Relaxed surfaces of Mg2RhGe (P63/mmc)

Miller indices refer to the conventional cell with roughly a = 4.3 Å, c = 8.8 Å. A slab's termination, or an adsorbate's site, needn't be the most stable one. Unless it was free, the lattice is the bulk crystal's, which may come from another functional.

A (0001) slab (4 Ge, 8 Mg and 4 Rh atoms), relaxed in r2SCAN:
16
Lattice="4.2676 0 0 -2.1338 3.6959 0 0 0 30.4259" pbc="T T F"
Mg 0 2.464 7.278
Ge 0 0 8.604
Rh 2.134 1.232 8.665
Mg 0 2.464 10.123
Mg 2.134 1.232 11.566
Ge 0 0 13.02
Rh 0 2.464 13.016
Mg 2.134 1.232 14.48
Mg 0 2.464 15.946
Ge 0 0 17.406
Rh 2.134 1.232 17.41
Mg 0 2.464 18.86
Mg 2.134 1.232 20.303
Ge 0 0 21.822
Rh 0 2.464 21.761
Mg 2.134 1.232 23.148
